Relaxed structures from a DFT study of these cases:
- a 2-atom W cluster on fluorinated α-Al2O3(0001), with 15.3 bridging F per nm²
- a single W adatom on fluorinated α-Al2O3(0001), with 15.3 bridging F per nm²
- a 3-atom W cluster on fluorinated α-Al2O3(0001), with 15.3 bridging F per nm²
- a 4-atom W cluster on fluorinated α-Al2O3(0001), with 15.3 bridging F per nm²
- a 5-atom W cluster on fluorinated α-Al2O3(0001), with 15.3 bridging F per nm²
- a 6-atom W cluster on fluorinated α-Al2O3(0001), with 15.3 bridging F per nm²

They can include metastable forms and reference structures, such as a clean host or a free molecule. Learned potentials proposed many of the starting structures, and made any amorphous part.

A slab (Al42F42O42W4), relaxed in rev-vdW-DF2 with the first 28 atoms held:
130
Lattice="12.5758 0 0 -6.2879 10.891 0 0 0 24.8" pbc="T T F"
F 10.911 0.64 2
F 1.388 1.123 2
F 3.873 1.349 2
F 6.419 2.195 2
F 9.472 2.679 2
F -0.618 2.905 2
F 1.928 3.751 2
F 4.981 4.235 2
F 7.466 4.461 2
F -2.564 5.307 2
F 0.489 5.791 2
F 2.975 6.017 2
F 5.521 6.863 2
F -4.002 7.347 2
F -1.516 7.573 2
F 1.03 8.419 2
F 4.082 8.903 2
F 6.568 9.129 2
F -3.462 9.975 2
F -0.409 10.458 2
F 2.077 10.684 2
Al 5.39 1.037 2.824
Al 0.899 2.593 2.824
Al 8.984 4.149 2.824
Al 4.492 5.705 2.824
Al 0.001 7.261 2.824
Al -4.49 8.817 2.824
Al 3.594 10.373 2.824
Al 2.695 0.519 3.176
Al 10.781 2.075 3.176
Al 6.288 3.631 3.176
Al 1.797 5.186 3.176
Al -2.694 6.742 3.176
Al 5.391 8.298 3.176
Al 0.899 9.854 3.176
O 4.279 0.077 4.089
O 6.778 0.556 4.089
O 9.605 0.924 4.09
O -0.212 1.632 4.09
O 2.286 2.111 4.09
O 5.113 2.48 4.091
O 7.872 3.188 4.09
O 10.371 3.667 4.09
O 0.622 4.036 4.09
O 3.381 4.744 4.089
O 5.88 5.223 4.09
O 8.707 5.591 4.09
O -1.11 6.3 4.09
O 1.388 6.78 4.091
O 4.217 7.148 4.089
O 6.975 7.856 4.09
O -3.102 8.335 4.09
O -0.275 8.704 4.091
O 2.483 9.412 4.09
O 4.982 9.891 4.09
O -4.767 10.259 4.09
Al 0.002 -0.001 4.919
Al 8.085 1.557 4.914
Al 3.592 3.113 4.918
Al -0.897 4.668 4.92
Al 7.187 6.224 4.919
Al 2.698 7.779 4.918
Al -1.797 9.335 4.917
Al 5.388 1.041 5.454
Al 0.898 2.593 5.457
Al 8.984 4.15 5.458
Al 4.494 5.705 5.457
Al 0.001 7.26 5.458
Al -4.49 8.816 5.458
Al 3.595 10.371 5.456
O 8.358 0.112 6.284
O 11.188 0.485 6.287
O 1.113 0.96 6.288
O 3.867 1.668 6.287
O 6.697 2.039 6.288
O 9.199 2.514 6.286
O -0.624 3.223 6.287
O 2.206 3.596 6.286
O 4.707 4.071 6.286
O 7.462 4.778 6.287
O -2.285 5.151 6.287
O 0.215 5.626 6.285
O 2.969 6.333 6.28
O 5.803 6.707 6.283
O 8.303 7.182 6.286
O -1.521 7.892 6.286
O 1.31 8.265 6.29
O 3.808 8.739 6.286
O 6.563 9.447 6.285
O -3.183 9.82 6.287
O -0.685 10.299 6.282
Al 2.695 0.519 7.217
Al 10.782 2.074 7.217
Al 6.288 3.632 7.218
Al 1.795 5.184 7.215
Al -2.693 6.741 7.218
Al 5.393 8.296 7.217
Al 0.891 9.856 7.195
Al 8.085 1.56 7.53
Al 3.594 3.112 7.537
Al -0.897 4.668 7.541
Al 7.188 6.224 7.539
Al 2.702 7.768 7.54
Al -1.797 9.335 7.538
Al 6.288 10.889 7.539
F 7.052 0.401 8.385
F 9.599 1.225 8.382
F -0.476 1.478 8.381
F 2.55 1.961 8.381
F 5.112 2.782 8.38
F 7.609 3.033 8.382
F -1.943 3.514 8.38
F 0.622 4.334 8.378
F 3.118 4.59 8.382
F 6.144 5.072 8.38
F 8.707 5.894 8.381
F -1.372 6.147 8.38
F 1.645 6.626 8.367
F 4.225 7.433 8.362
F 6.719 7.705 8.378
F -2.837 8.184 8.383
F -0.27 9.011 8.367
F 2.234 9.27 8.383
F 5.243 9.738 8.377
F -4.769 10.563 8.381
F -2.269 10.816 8.379
W 2.254 9.336 11.212
W 2.759 6.468 12.135
W 4 8.368 12.294
W 0.986 7.868 12.394

A slab (Al42F42O42W4), relaxed in PBEsol with the first 28 atoms held:
130
Lattice="12.5758 0 0 -6.2879 10.891 0 0 0 24.8" pbc="T T F"
F 10.911 0.64 2
F 1.388 1.123 2
F 3.873 1.349 2
F 6.419 2.195 2
F 9.472 2.679 2
F -0.618 2.905 2
F 1.928 3.751 2
F 4.981 4.235 2
F 7.466 4.461 2
F -2.564 5.307 2
F 0.489 5.791 2
F 2.975 6.017 2
F 5.521 6.863 2
F -4.002 7.347 2
F -1.516 7.573 2
F 1.03 8.419 2
F 4.082 8.903 2
F 6.568 9.129 2
F -3.462 9.975 2
F -0.409 10.458 2
F 2.077 10.684 2
Al 5.39 1.037 2.824
Al 0.899 2.593 2.824
Al 8.984 4.149 2.824
Al 4.492 5.705 2.824
Al 0.001 7.261 2.824
Al -4.49 8.817 2.824
Al 3.594 10.373 2.824
Al 2.695 0.519 3.168
Al 10.78 2.074 3.168
Al 6.288 3.629 3.167
Al 1.797 5.186 3.167
Al -2.694 6.742 3.168
Al 5.39 8.298 3.168
Al 0.899 9.855 3.167
O 4.28 0.077 4.078
O 6.776 0.556 4.079
O 9.605 0.923 4.08
O -0.211 1.634 4.08
O 2.285 2.112 4.079
O 5.113 2.478 4.079
O 7.873 3.19 4.081
O 10.37 3.67 4.08
O 0.623 4.035 4.078
O 3.382 4.746 4.079
O 5.879 5.223 4.079
O 8.706 5.592 4.081
O -1.109 6.3 4.08
O 1.387 6.78 4.079
O 4.216 7.146 4.078
O 6.978 7.855 4.082
O -3.105 8.333 4.084
O -0.275 8.703 4.078
O 2.484 9.413 4.079
O 4.981 9.891 4.079
O -4.766 10.257 4.08
Al 0.001 0 4.904
Al 8.084 1.556 4.905
Al 3.593 3.112 4.905
Al -0.896 4.667 4.905
Al 7.184 6.22 4.902
Al 2.697 7.78 4.905
Al -1.794 9.337 4.904
Al 5.389 1.038 5.44
Al 0.9 2.594 5.44
Al 8.983 4.147 5.438
Al 4.49 5.705 5.439
Al 0.006 7.261 5.436
Al -4.491 8.816 5.443
Al 3.592 10.373 5.439
O 8.359 0.114 6.264
O 11.19 0.483 6.262
O 1.112 0.96 6.263
O 3.867 1.669 6.264
O 6.698 2.04 6.264
O 9.197 2.515 6.262
O -0.624 3.227 6.265
O 2.207 3.596 6.264
O 4.705 4.071 6.262
O 7.466 4.785 6.273
O -2.29 5.154 6.268
O 0.213 5.628 6.264
O 2.97 6.338 6.263
O 5.799 6.71 6.262
O 8.301 7.176 6.282
O -1.517 7.897 6.256
O 1.309 8.264 6.263
O 3.807 8.74 6.263
O 6.563 9.448 6.264
O -3.183 9.818 6.265
O -0.685 10.296 6.264
Al 2.695 0.52 7.193
Al 10.779 2.072 7.186
Al 6.284 3.628 7.191
Al 1.799 5.186 7.193
Al -2.678 6.753 7.166
Al 5.386 8.304 7.192
Al 0.898 9.854 7.192
Al 0.001 0.003 7.508
Al 8.084 1.555 7.51
Al 3.593 3.111 7.51
Al -0.891 4.667 7.511
Al 7.166 6.228 7.505
Al 2.694 7.78 7.508
Al -1.796 9.339 7.511
F 7.052 0.4 8.349
F 9.603 1.238 8.347
F -0.486 1.476 8.346
F 2.56 1.957 8.349
F 5.112 2.791 8.345
F 7.607 3.036 8.34
F -1.944 3.518 8.339
F 0.623 4.349 8.347
F 3.112 4.585 8.348
F 6.141 5.07 8.343
F -1.39 6.147 8.338
F 1.662 6.624 8.348
F 4.212 7.466 8.348
F 6.701 7.7 8.347
F -2.833 8.17 8.337
F -0.28 9.017 8.347
F 2.21 9.251 8.35
F 5.253 9.741 8.349
F -4.772 10.576 8.35
F 8.69 5.895 8.4
F -2.283 10.807 8.352
W 9.023 5.037 10.753
W 9.597 3.144 12.357
W 7.827 4.615 12.714
W -2.317 5.346 12.715

A slab (Al42F42O42W4), relaxed in rev-vdW-DF2 with the first 28 atoms held:
130
Lattice="12.5758 0 0 -6.2879 10.891 0 0 0 24.8" pbc="T T F"
F 10.911 0.64 2
F 1.388 1.123 2
F 3.873 1.349 2
F 6.419 2.195 2
F 9.472 2.679 2
F -0.618 2.905 2
F 1.928 3.751 2
F 4.981 4.235 2
F 7.466 4.461 2
F -2.564 5.307 2
F 0.489 5.791 2
F 2.975 6.017 2
F 5.521 6.863 2
F -4.002 7.347 2
F -1.516 7.573 2
F 1.03 8.419 2
F 4.082 8.903 2
F 6.568 9.129 2
F -3.462 9.975 2
F -0.409 10.458 2
F 2.077 10.684 2
Al 5.39 1.037 2.824
Al 0.899 2.593 2.824
Al 8.984 4.149 2.824
Al 4.492 5.705 2.824
Al 0.001 7.261 2.824
Al -4.49 8.817 2.824
Al 3.594 10.373 2.824
Al 2.695 0.519 3.177
Al 10.78 2.074 3.176
Al 6.288 3.629 3.176
Al 1.798 5.186 3.176
Al -2.693 6.742 3.176
Al 5.39 8.299 3.177
Al 0.899 9.854 3.176
O 4.279 0.076 4.09
O 6.778 0.555 4.09
O 9.604 0.924 4.09
O -0.212 1.633 4.09
O 2.286 2.112 4.09
O 5.113 2.48 4.09
O 7.872 3.189 4.09
O 10.371 3.668 4.09
O 0.623 4.036 4.089
O 3.381 4.745 4.09
O 5.879 5.222 4.089
O 8.707 5.593 4.091
O -1.11 6.299 4.09
O 1.389 6.78 4.09
O 4.216 7.148 4.089
O 6.976 7.855 4.093
O -3.104 8.333 4.093
O -0.275 8.704 4.088
O 2.483 9.412 4.09
O 4.982 9.891 4.09
O -4.767 10.259 4.09
Al 0.001 0 4.919
Al 8.084 1.556 4.919
Al 3.593 3.112 4.92
Al -0.896 4.667 4.917
Al 7.185 6.22 4.914
Al 2.697 7.781 4.919
Al -1.794 9.337 4.918
Al 5.389 1.038 5.458
Al 0.9 2.594 5.458
Al 8.982 4.147 5.455
Al 4.489 5.705 5.456
Al 0.007 7.262 5.454
Al -4.491 8.817 5.46
Al 3.592 10.373 5.457
O 8.358 0.112 6.286
O 11.188 0.484 6.284
O 1.114 0.96 6.286
O 3.867 1.667 6.286
O 6.697 2.041 6.284
O 9.198 2.514 6.282
O -0.624 3.225 6.285
O 2.207 3.597 6.285
O 4.706 4.071 6.283
O 7.463 4.784 6.29
O -2.29 5.155 6.286
O 0.216 5.628 6.285
O 2.969 6.337 6.285
O 5.797 6.713 6.282
O 8.303 7.177 6.3
O -1.517 7.895 6.278
O 1.308 8.265 6.285
O 3.808 8.74 6.285
O 6.562 9.447 6.287
O -3.184 9.819 6.288
O -0.684 10.296 6.287
Al 2.695 0.52 7.219
Al 10.778 2.072 7.209
Al 6.284 3.629 7.213
Al 1.8 5.186 7.219
Al -2.679 6.752 7.19
Al 5.386 8.305 7.218
Al 0.897 9.854 7.218
Al 0.001 0.004 7.54
Al 8.083 1.554 7.54
Al 3.594 3.111 7.542
Al -0.889 4.668 7.539
Al 7.166 6.229 7.53
Al 2.694 7.78 7.54
Al -1.797 9.338 7.542
F 7.039 0.405 8.379
F 9.604 1.228 8.377
F -0.478 1.486 8.376
F 2.548 1.961 8.379
F 5.116 2.779 8.374
F 7.619 3.046 8.366
F -1.958 3.524 8.365
F 0.625 4.336 8.377
F 3.123 4.594 8.377
F 6.132 5.075 8.37
F 8.693 5.875 8.418
F -1.38 6.153 8.366
F 1.65 6.629 8.378
F 4.215 7.453 8.378
F 6.712 7.707 8.376
F -2.846 8.173 8.366
F -0.279 9.003 8.377
F 2.22 9.26 8.38
F 5.242 9.746 8.379
F -4.77 10.564 8.38
F -2.273 10.814 8.382
W 9.011 4.886 10.75
W 9.603 2.89 12.252
W 7.829 4.355 12.706
W -2.293 5.095 12.703

A slab (Al42F42O42W5), relaxed in r2SCAN+rVV10 with the first 28 atoms held:
131
Lattice="12.5758 0 0 -6.2879 10.891 0 0 0 24.8" pbc="T T F"
F 10.911 0.64 2
F 1.388 1.123 2
F 3.873 1.349 2
F 6.419 2.195 2
F 9.472 2.679 2
F -0.618 2.905 2
F 1.928 3.751 2
F 4.981 4.235 2
F 7.466 4.461 2
F -2.564 5.307 2
F 0.489 5.791 2
F 2.975 6.017 2
F 5.521 6.863 2
F -4.002 7.347 2
F -1.516 7.573 2
F 1.03 8.419 2
F 4.082 8.903 2
F 6.568 9.129 2
F -3.462 9.975 2
F -0.409 10.458 2
F 2.077 10.684 2
Al 5.39 1.037 2.824
Al 0.899 2.593 2.824
Al 8.984 4.149 2.824
Al 4.492 5.705 2.824
Al 0.001 7.261 2.824
Al -4.49 8.817 2.824
Al 3.594 10.373 2.824
Al 2.697 0.519 3.151
Al 10.78 2.075 3.15
Al 6.288 3.631 3.151
Al 1.798 5.186 3.152
Al -2.694 6.743 3.151
Al 5.39 8.297 3.152
Al 0.899 9.853 3.152
O 4.281 0.075 4.064
O 6.779 0.555 4.064
O 9.608 0.924 4.07
O -0.212 1.631 4.066
O 2.286 2.11 4.067
O 5.113 2.479 4.065
O 7.872 3.188 4.063
O 10.372 3.668 4.065
O 0.621 4.034 4.065
O 3.382 4.743 4.064
O 5.879 5.224 4.064
O 8.706 5.592 4.065
O -1.111 6.3 4.064
O 1.388 6.78 4.064
O 4.215 7.148 4.064
O 6.975 7.856 4.065
O -3.103 8.335 4.064
O -0.276 8.703 4.065
O 2.485 9.412 4.066
O 4.982 9.895 4.069
O -4.765 10.259 4.065
Al 0.006 0 4.875
Al 8.082 1.556 4.88
Al 3.595 3.112 4.885
Al -0.897 4.67 4.88
Al 7.184 6.223 4.881
Al 2.696 7.779 4.882
Al -1.795 9.335 4.881
Al 5.391 1.036 5.425
Al 0.904 2.594 5.423
Al 8.979 4.155 5.42
Al 4.491 5.703 5.425
Al 0.001 7.261 5.425
Al -4.488 8.812 5.424
Al 3.594 10.372 5.428
O 8.363 0.114 6.242
O 1.105 0.961 6.249
O 3.871 1.667 6.238
O 6.698 2.036 6.241
O 9.188 2.52 6.23
O -0.62 3.215 6.242
O 2.209 3.593 6.237
O 4.706 4.071 6.24
O 7.461 4.78 6.239
O -2.285 5.147 6.241
O 0.212 5.626 6.236
O 2.971 6.338 6.238
O 5.799 6.704 6.239
O 8.299 7.182 6.24
O -1.52 7.891 6.24
O 1.308 8.262 6.239
O 3.808 8.741 6.241
O 6.562 9.443 6.234
O -3.182 9.817 6.237
O -0.683 10.294 6.24
O 11.195 0.49 6.262
Al 10.756 2.086 7.123
Al 2.703 0.517 7.16
Al 6.287 3.629 7.164
Al 1.801 5.185 7.163
Al -2.695 6.742 7.164
Al 5.386 8.289 7.164
Al 0.9 9.852 7.165
Al 8.081 1.553 7.479
Al 3.593 3.112 7.485
Al -0.895 4.674 7.479
Al 7.187 6.221 7.477
Al 2.693 7.777 7.479
Al -1.794 9.333 7.476
Al 6.299 10.863 7.466
F 7.057 0.398 8.311
F 9.616 1.244 8.29
F 2.554 1.95 8.294
F 5.111 2.793 8.307
F 7.604 3.025 8.306
F -1.927 3.499 8.291
F 0.622 4.339 8.289
F 3.114 4.588 8.301
F 6.158 5.066 8.308
F 8.702 5.907 8.308
F -1.385 6.139 8.308
F 1.659 6.622 8.303
F 4.209 7.46 8.307
F 6.701 7.692 8.306
F -2.827 8.18 8.307
F -0.28 9.018 8.308
F 2.211 9.248 8.307
F 5.257 9.733 8.304
F -4.764 10.557 8.295
F -2.278 10.803 8.308
F -0.464 1.461 8.376
W -0.12 1.935 10.644
W 1.464 1.047 12.134
W -1.166 3.314 12.235
W 1.143 3.312 12.636
W -0.564 1.305 13.273

A slab (Al42F42O42W5), relaxed in r2SCAN+rVV10 with the first 28 atoms held:
131
Lattice="12.5758 0 0 -6.2879 10.891 0 0 0 24.8" pbc="T T F"
F 10.911 0.64 2
F 1.388 1.123 2
F 3.873 1.349 2
F 6.419 2.195 2
F 9.472 2.679 2
F -0.618 2.905 2
F 1.928 3.751 2
F 4.981 4.235 2
F 7.466 4.461 2
F -2.564 5.307 2
F 0.489 5.791 2
F 2.975 6.017 2
F 5.521 6.863 2
F -4.002 7.347 2
F -1.516 7.573 2
F 1.03 8.419 2
F 4.082 8.903 2
F 6.568 9.129 2
F -3.462 9.975 2
F -0.409 10.458 2
F 2.077 10.684 2
Al 5.39 1.037 2.824
Al 0.899 2.593 2.824
Al 8.984 4.149 2.824
Al 4.492 5.705 2.824
Al 0.001 7.261 2.824
Al -4.49 8.817 2.824
Al 3.594 10.373 2.824
Al 2.695 0.518 3.15
Al 10.78 2.075 3.151
Al 6.289 3.631 3.151
Al 1.797 5.188 3.15
Al -2.694 6.742 3.15
Al 5.39 8.298 3.15
Al 0.9 9.854 3.151
O 4.278 0.078 4.07
O 6.777 0.557 4.065
O 9.605 0.924 4.064
O -0.21 1.632 4.065
O 2.288 2.112 4.066
O 5.111 2.478 4.069
O 7.873 3.187 4.064
O 10.372 3.669 4.064
O 0.624 4.035 4.066
O 3.38 4.745 4.065
O 5.879 5.224 4.064
O 8.706 5.591 4.064
O -1.109 6.3 4.064
O 1.389 6.782 4.063
O 4.215 7.147 4.064
O 6.975 7.855 4.065
O -3.103 8.335 4.063
O -0.276 8.704 4.064
O 2.484 9.412 4.065
O 4.982 9.891 4.064
O -4.768 10.259 4.065
Al 12.575 -0.001 4.88
Al 8.086 1.556 4.881
Al 3.592 3.117 4.878
Al -0.897 4.67 4.882
Al 7.187 6.221 4.882
Al 2.696 7.78 4.883
Al -1.794 9.332 4.88
Al 5.391 1.038 5.427
Al 0.898 2.597 5.423
Al 8.986 4.15 5.424
Al 4.493 5.709 5.425
Al 0.003 7.262 5.425
Al -4.494 8.809 5.42
Al 3.594 10.372 5.425
O 8.362 0.114 6.24
O 11.192 0.481 6.236
O 1.118 0.966 6.242
O 6.698 2.038 6.241
O 9.196 2.518 6.239
O -0.622 3.227 6.237
O 4.71 4.073 6.236
O 7.466 4.781 6.24
O -2.284 5.15 6.241
O 0.214 5.63 6.237
O 2.972 6.339 6.238
O 5.801 6.706 6.24
O 8.299 7.183 6.24
O -1.517 7.893 6.24
O 1.308 8.264 6.24
O 3.809 8.741 6.24
O 6.57 9.451 6.244
O -3.183 9.807 6.232
O -0.686 10.298 6.243
O 3.863 1.672 6.26
O 2.209 3.586 6.252
Al 2.699 0.495 7.118
Al 10.779 2.078 7.156
Al 6.298 3.632 7.164
Al 1.796 5.194 7.166
Al -2.693 6.742 7.164
Al 5.391 8.297 7.167
Al 0.901 9.855 7.165
Al 8.088 1.555 7.478
Al 3.611 3.136 7.474
Al -0.896 4.67 7.478
Al 7.188 6.225 7.479
Al 2.697 7.781 7.479
Al -1.791 9.332 7.48
Al 6.282 10.888 7.48
F 7.056 0.402 8.308
F 9.606 1.242 8.304
F -0.477 1.482 8.288
F 5.116 2.791 8.302
F 7.608 3.027 8.307
F -1.93 3.515 8.306
F 0.624 4.349 8.294
F 3.121 4.601 8.295
F 6.158 5.067 8.306
F 8.705 5.907 8.307
F -1.38 6.141 8.307
F 1.659 6.631 8.303
F 4.212 7.462 8.306
F 6.705 7.696 8.306
F -2.829 8.183 8.305
F -0.278 9.024 8.312
F 2.213 9.253 8.307
F 5.255 9.735 8.307
F -4.76 10.602 8.305
F -2.29 10.816 8.289
F 2.562 1.969 8.366
W 2.036 1.859 10.657
W 0.18 2.681 11.845
W 3.369 1.51 12.561
W 2.139 3.483 12.847
W 1.159 0.964 13.097

A slab (Al42F42O42W5), relaxed in r2SCAN+rVV10 with the first 28 atoms held:
131
Lattice="12.5758 0 0 -6.2879 10.891 0 0 0 24.8" pbc="T T F"
F 10.911 0.64 2
F 1.388 1.123 2
F 3.873 1.349 2
F 6.419 2.195 2
F 9.472 2.679 2
F -0.618 2.905 2
F 1.928 3.751 2
F 4.981 4.235 2
F 7.466 4.461 2
F -2.564 5.307 2
F 0.489 5.791 2
F 2.975 6.017 2
F 5.521 6.863 2
F -4.002 7.347 2
F -1.516 7.573 2
F 1.03 8.419 2
F 4.082 8.903 2
F 6.568 9.129 2
F -3.462 9.975 2
F -0.409 10.458 2
F 2.077 10.684 2
Al 5.39 1.037 2.824
Al 0.899 2.593 2.824
Al 8.984 4.149 2.824
Al 4.492 5.705 2.824
Al 0.001 7.261 2.824
Al -4.49 8.817 2.824
Al 3.594 10.373 2.824
Al 2.698 0.519 3.152
Al 10.78 2.075 3.152
Al 6.288 3.63 3.152
Al 1.798 5.186 3.153
Al -2.694 6.743 3.152
Al 5.39 8.297 3.153
Al 0.899 9.853 3.153
O 4.281 0.075 4.065
O 6.779 0.555 4.065
O 9.608 0.924 4.071
O -0.212 1.63 4.066
O 2.286 2.11 4.068
O 5.113 2.479 4.065
O 7.873 3.188 4.063
O 10.372 3.668 4.065
O 0.62 4.034 4.066
O 3.382 4.742 4.065
O 5.879 5.224 4.065
O 8.705 5.592 4.066
O -1.111 6.3 4.064
O 1.388 6.779 4.065
O 4.215 7.148 4.065
O 6.975 7.856 4.065
O -3.103 8.335 4.065
O -0.276 8.703 4.065
O 2.485 9.412 4.066
O 4.982 9.895 4.07
O -4.766 10.26 4.065
Al 0.006 0 4.876
Al 8.082 1.556 4.881
Al 3.596 3.111 4.887
Al -0.897 4.671 4.882
Al 7.184 6.224 4.883
Al 2.695 7.779 4.884
Al -1.794 9.335 4.883
Al 5.391 1.036 5.426
Al 0.904 2.594 5.425
Al 8.979 4.156 5.421
Al 4.491 5.702 5.426
Al 0.001 7.261 5.426
Al -4.487 8.812 5.425
Al 3.594 10.372 5.429
O 8.363 0.114 6.244
O 3.872 1.667 6.241
O 6.697 2.036 6.242
O 9.186 2.521 6.231
O -0.62 3.215 6.244
O 2.208 3.593 6.239
O 4.706 4.071 6.242
O 7.462 4.78 6.241
O -2.285 5.147 6.243
O 0.212 5.626 6.238
O 2.972 6.338 6.24
O 5.798 6.703 6.241
O 8.299 7.183 6.242
O -1.52 7.891 6.241
O 1.308 8.262 6.241
O 3.808 8.741 6.243
O 6.562 9.442 6.235
O -3.183 9.816 6.239
O -0.683 10.295 6.242
O 11.195 0.49 6.264
O 1.105 0.961 6.251
Al 10.754 2.087 7.123
Al 2.704 0.517 7.163
Al 6.287 3.629 7.166
Al 1.801 5.185 7.165
Al -2.695 6.742 7.166
Al 5.385 8.288 7.166
Al 0.9 9.851 7.167
Al 8.08 1.553 7.482
Al 3.593 3.112 7.487
Al -0.895 4.674 7.482
Al 7.187 6.221 7.479
Al 2.692 7.777 7.481
Al -1.794 9.333 7.478
Al 6.3 10.861 7.468
F 7.056 0.398 8.314
F 9.615 1.245 8.292
F 2.555 1.95 8.297
F 5.111 2.793 8.31
F 7.604 3.025 8.308
F -1.929 3.499 8.292
F 0.623 4.339 8.291
F 3.114 4.588 8.304
F 6.158 5.067 8.311
F 8.702 5.907 8.311
F -1.385 6.138 8.311
F 1.659 6.623 8.307
F 4.208 7.459 8.31
F 6.701 7.692 8.308
F -2.828 8.181 8.309
F -0.28 9.018 8.311
F 2.21 9.248 8.31
F 5.257 9.733 8.306
F -4.764 10.556 8.298
F -2.277 10.802 8.31
F -0.464 1.46 8.38
W -0.163 1.906 10.639
W 1.407 1.011 12.139
W -1.223 3.277 12.228
W 1.082 3.274 12.649
W -0.63 1.264 13.262

A slab (Al42F42O42W5), relaxed in r2SCAN+rVV10 with the first 28 atoms held:
131
Lattice="12.5758 0 0 -6.2879 10.891 0 0 0 24.8" pbc="T T F"
F 10.911 0.64 2
F 1.388 1.123 2
F 3.873 1.349 2
F 6.419 2.195 2
F 9.472 2.679 2
F -0.618 2.905 2
F 1.928 3.751 2
F 4.981 4.235 2
F 7.466 4.461 2
F -2.564 5.307 2
F 0.489 5.791 2
F 2.975 6.017 2
F 5.521 6.863 2
F -4.002 7.347 2
F -1.516 7.573 2
F 1.03 8.419 2
F 4.082 8.903 2
F 6.568 9.129 2
F -3.462 9.975 2
F -0.409 10.458 2
F 2.077 10.684 2
Al 5.39 1.037 2.824
Al 0.899 2.593 2.824
Al 8.984 4.149 2.824
Al 4.492 5.705 2.824
Al 0.001 7.261 2.824
Al -4.49 8.817 2.824
Al 3.594 10.373 2.824
Al 2.697 0.519 3.153
Al 10.779 2.076 3.152
Al 6.289 3.629 3.152
Al 1.797 5.186 3.152
Al -2.693 6.742 3.153
Al 5.39 8.297 3.151
Al 0.899 9.854 3.153
O 4.279 0.076 4.065
O 6.779 0.557 4.065
O 9.607 0.924 4.068
O -0.213 1.633 4.065
O 2.286 2.112 4.065
O 5.113 2.479 4.065
O 7.874 3.188 4.065
O 10.372 3.669 4.065
O 0.622 4.035 4.066
O 3.382 4.743 4.066
O 5.88 5.223 4.063
O 8.707 5.592 4.065
O -1.109 6.3 4.065
O 1.389 6.779 4.064
O 4.215 7.148 4.066
O 6.973 7.857 4.069
O -3.104 8.336 4.066
O -0.276 8.703 4.065
O 2.485 9.412 4.066
O 4.983 9.892 4.066
O -4.77 10.258 4.069
Al -0.001 0.004 4.874
Al 8.085 1.558 4.886
Al 3.595 3.11 4.883
Al -0.898 4.669 4.883
Al 7.188 6.22 4.88
Al 2.693 7.778 4.883
Al -1.794 9.335 4.883
Al 5.393 1.038 5.426
Al 0.9 2.599 5.425
Al 8.985 4.149 5.427
Al 4.489 5.698 5.421
Al 0.001 7.261 5.426
Al -4.489 8.816 5.428
Al 3.591 10.377 5.424
O 8.361 0.116 6.238
O 1.117 0.962 6.235
O 3.873 1.67 6.24
O 6.699 2.04 6.241
O 9.198 2.518 6.241
O -0.621 3.225 6.241
O 2.208 3.596 6.241
O 4.707 4.072 6.241
O 7.466 4.78 6.242
O -2.284 5.151 6.242
O 0.216 5.628 6.241
O 2.975 6.34 6.242
O 5.803 6.696 6.229
O 8.298 7.185 6.243
O -1.519 7.892 6.24
O 1.311 8.261 6.237
O 3.814 8.748 6.244
O -3.184 9.818 6.242
O -0.685 10.296 6.239
O 11.191 0.476 6.252
O 6.556 9.45 6.257
Al 5.393 8.272 7.12
Al 2.706 0.52 7.165
Al 10.777 2.081 7.168
Al 6.29 3.63 7.164
Al 1.799 5.188 7.166
Al -2.691 6.743 7.166
Al 0.898 9.857 7.161
Al 0.019 0.023 7.464
Al 8.086 1.555 7.484
Al 3.595 3.114 7.479
Al -0.895 4.67 7.479
Al 7.194 6.22 7.48
Al 2.693 7.782 7.487
Al -1.794 9.334 7.48
F 7.048 0.403 8.306
F 9.606 1.241 8.303
F -0.476 1.478 8.304
F 2.565 1.957 8.306
F 5.11 2.799 8.31
F 7.601 3.028 8.31
F -1.927 3.517 8.311
F 0.62 4.353 8.309
F 3.111 4.583 8.309
F 6.156 5.072 8.308
F 8.705 5.91 8.312
F -1.38 6.139 8.31
F 1.666 6.624 8.311
F 4.23 7.468 8.286
F 6.696 7.705 8.291
F -2.826 8.181 8.309
F -0.278 9.019 8.307
F 2.211 9.261 8.291
F -4.769 10.576 8.304
F -2.276 10.806 8.309
F 5.273 9.749 8.376
W 5.064 9.602 10.725
W 3.219 9.582 12.148
W 11.12 0.507 12.336
W 4.82 7.772 12.332
W 5.681 9.579 13.474
